Relaxed structures: Fm-3m YB12(100) on Pnma La2TiO5(001)

3 cells of YB12(100) on 2 of La2TiO5(001), with [001] along [010]; the film is strained by +4.7% and −2.1% in the plane and −0.4% along its normal. The learned potential PET-MAD placed the film on the substrate, for up to three pairs of terminations. DFT then relaxed up to 6 Å on each side of the interface, with the rest of the substrate held and the rest of the film rigid, and the same atoms of each slab alone.

The interface (B108La32O80Ti16Y9), relaxed in r2SCAN+rVV10:
245
Lattice="-7.8388 0 0 -3.9194 -10.9959 0 0 0 50.4" pbc="T T F"
La -8.819 -3.531 6.973
La -4.9 -3.531 6.973
O -6.863 -4.574 7.314
O -2.944 -4.574 7.314
O -6.858 -1.864 7.476
O -2.939 -1.864 7.476
O -8.818 -2.771 9.203
O -4.899 -2.771 9.203
Ti -6.862 -2.123 9.24
Ti -2.942 -2.123 9.24
O -6.86 -0.538 10.067
O -2.94 -0.538 10.067
La -8.819 -9.947 10.281
La -4.9 -9.947 10.281
O -10.779 -8.681 10.39
O -6.86 -8.681 10.39
O -6.858 -3.192 10.92
O -2.938 -3.192 10.92
La -8.817 -4.45 11.096
La -4.898 -4.45 11.096
O -6.856 -5.902 11.653
O -2.937 -5.902 11.653
O -8.82 -8.145 12.023
O -4.9 -8.145 12.023
Ti -6.854 -7.644 11.955
Ti -2.934 -7.644 11.955
O -4.9 -0.073 12.281
O -0.981 -0.073 12.281
La -6.859 -1.484 12.678
La -2.94 -1.484 12.678
O -8.819 -3.038 13.019
O -4.899 -3.038 13.019
O -6.859 -7.993 13.814
O -2.939 -7.993 13.814
La -8.819 -9.502 14.12
La -4.899 -9.502 14.12
O -10.778 -10.904 14.587
O -6.859 -10.904 14.587
O -6.859 -2.884 14.84
O -2.939 -2.884 14.84
Ti -8.819 -3.371 14.879
Ti -4.899 -3.371 14.879
O -8.819 -5.09 15.357
O -4.899 -5.09 15.357
La -6.859 -6.551 15.865
La -2.939 -6.551 15.865
O -8.819 -7.906 16.027
O -4.899 -7.906 16.027
O -4.899 -2.409 16.509
O -0.98 -2.409 16.509
La -6.859 -1.053 16.671
La -2.939 -1.053 16.671
O -8.819 -10.588 17.179
O -4.899 -10.588 17.179
Ti -8.819 -8.868 17.657
Ti -4.899 -8.868 17.657
O -10.778 -8.382 17.696
O -6.859 -8.382 17.696
O -6.859 -5.406 17.949
O -2.939 -5.406 17.949
La -8.819 -4.004 18.417
La -4.899 -4.004 18.417
O -6.859 -2.495 18.722
O -2.939 -2.495 18.722
O -8.819 -8.501 19.503
O -4.899 -8.501 19.503
La -6.859 -6.992 19.809
La -2.939 -6.992 19.809
O -8.819 -5.59 20.276
O -4.899 -5.59 20.276
O -4.899 -2.614 20.529
O -0.98 -2.614 20.529
Ti -6.859 -2.127 20.568
Ti -2.939 -2.127 20.568
O -6.859 -0.408 21.046
O -2.939 -0.408 21.046
La -8.819 -9.943 21.554
La -4.899 -9.943 21.554
O -10.778 -8.587 21.716
O -6.859 -8.587 21.716
O -6.859 -3.089 22.198
O -2.939 -3.089 22.198
La -8.819 -4.445 22.36
La -4.899 -4.445 22.36
O -6.859 -5.906 22.868
O -2.939 -5.906 22.868
Ti -6.859 -7.625 23.346
Ti -2.939 -7.625 23.346
O -8.819 -8.112 23.385
O -4.899 -8.112 23.385
O -4.899 -0.092 23.638
O -0.98 -0.092 23.638
La -6.859 -1.494 24.106
La -2.939 -1.494 24.106
O -8.819 -3.003 24.411
O -4.899 -3.003 24.411
O -6.867 -7.956 25.209
O -2.931 -7.953 25.21
La -8.82 -9.511 25.497
La -4.897 -9.528 25.554
O -10.744 -10.914 25.926
O -6.891 -10.913 25.928
O -6.863 -2.876 26.218
O -2.934 -2.876 26.216
Ti -8.818 -3.359 26.287
Ti -4.897 -3.343 26.277
O -4.899 -5.096 26.625
O -8.818 -5.101 26.678
La -6.817 -6.551 27.111
La -2.981 -6.545 27.13
O -8.819 -7.798 27.334
O -4.897 -7.798 27.26
O -4.896 -2.299 27.829
O -0.981 -2.321 27.858
La -6.868 -1.034 27.936
La -2.927 -1.027 27.937
O -4.888 -10.422 28.053
O -8.822 -10.513 28.328
Ti -8.829 -8.829 28.909
Ti -4.868 -8.835 28.958
O -10.766 -8.368 28.967
O -6.865 -8.374 28.965
O -4.847 -6.814 30.231
O -4.871 -9.354 30.711
O -8.841 -8.488 30.726
La -6.679 -7.75 31.292
La -3.146 -7.795 31.412
O -8.289 -6.497 32.657
B -7.903 -5.425 33.511
B -9.455 -6.436 33.616
B -3.002 -5.481 33.628
B -5.503 -2.674 33.698
B -5.496 -10.016 33.829
B -4.058 -9.183 33.829
B -5.455 -8.35 33.763
B -9.404 -4.635 33.833
B -6.938 -1.871 33.774
B -4.064 -1.866 33.775
B -5.505 -1.014 33.759
B -6.906 -9.169 33.857
B -6.492 -5.464 34.501
B -4.44 -5.491 34.509
B -10.424 -9.181 34.568
B -8.385 -9.156 34.582
B -8.407 -1.859 34.563
B -2.596 -1.854 34.564
B -5.47 -4.077 34.728
B -9.398 -10.584 34.757
B -9.449 -7.754 34.816
B -5.489 -6.894 34.754
B -1.579 -0.452 34.795
B -1.595 -3.274 34.874
B -6.822 -6.699 35.947
B -4.166 -6.731 35.947
B -10.731 -10.392 35.982
B -8.105 -10.422 35.995
B -2.917 -7.961 35.978
B -8.079 -7.928 35.966
B -6.785 -4.274 35.963
B -4.192 -4.252 35.972
B -8.055 -3.052 35.988
B -2.939 -3.026 36.008
B -2.911 -0.646 35.992
B -0.251 -0.623 35.987
Y -5.51 -9.152 36.211
Y -9.412 -5.529 36.152
Y -5.501 -1.84 36.209
B -6.839 -5.494 37.245
B -4.133 -5.497 37.224
B -1.574 -3.066 37.247
B -9.414 -10.359 37.301
B -10.767 -9.171 37.272
B -8.045 -9.173 37.252
B -9.412 -7.977 37.274
B -5.499 -6.7 37.26
B -5.499 -4.305 37.282
B -8.057 -1.836 37.265
B -2.909 -1.836 37.292
B -1.576 -0.629 37.278
B -5.484 -10.391 38.502
B -6.815 -9.167 38.479
B -4.153 -9.168 38.48
B -5.485 -7.944 38.51
B -9.404 -6.726 38.502
B -8.072 -5.503 38.48
B -2.896 -5.502 38.479
B -1.566 -4.278 38.51
B -5.484 -3.06 38.502
B -6.815 -1.837 38.479
B -4.153 -1.838 38.48
B -5.485 -0.613 38.51
B -4.18 -10.487 39.717
B -4.177 -7.849 39.719
B -8.1 -6.822 39.717
B -8.096 -4.183 39.719
B -4.18 -3.156 39.717
B -4.177 -0.518 39.719
B -6.821 -10.356 39.756
Y -9.394 -9.168 39.753
B -6.824 -7.981 39.756
B -2.901 -6.691 39.756
Y -5.475 -5.503 39.753
B -2.905 -4.315 39.756
B -6.821 -3.026 39.756
Y -1.556 -1.838 39.753
B -6.824 -0.65 39.756
B -4.098 -9.168 40.852
B -8.017 -5.503 40.852
B -4.098 -1.837 40.852
B -5.449 -10.381 40.999
B -5.449 -7.955 40.995
B -9.368 -6.716 40.999
B -1.529 -4.289 40.995
B -5.449 -3.051 40.999
B -5.449 -0.624 40.995
B -6.769 -9.167 41.079
B -2.849 -5.502 41.079
B -6.769 -1.837 41.079
B -10.671 -9.169 42.014
B -6.752 -5.504 42.014
B -2.833 -1.839 42.014
B -9.401 -10.426 42.294
B -9.403 -7.913 42.296
B -5.482 -6.761 42.294
B -5.484 -4.248 42.296
B -1.562 -3.096 42.294
B -1.564 -0.582 42.296
B -7.921 -9.168 42.389
B -4.001 -5.503 42.389
B -7.921 -1.838 42.389
B -7.952 -10.668 43.215
B -7.947 -7.669 43.212
B -4.032 -7.002 43.215
B -4.028 -4.004 43.212
B -7.952 -3.337 43.215
B -7.947 -0.339 43.212
Y -5.516 -9.171 43.369
Y -9.435 -5.505 43.369
Y -5.516 -1.84 43.369
B -10.81 -10.061 43.47
B -2.974 -8.275 43.473
B -6.89 -6.396 43.47
B -6.893 -4.61 43.473
B -2.971 -2.731 43.47
B -2.974 -0.944 43.473
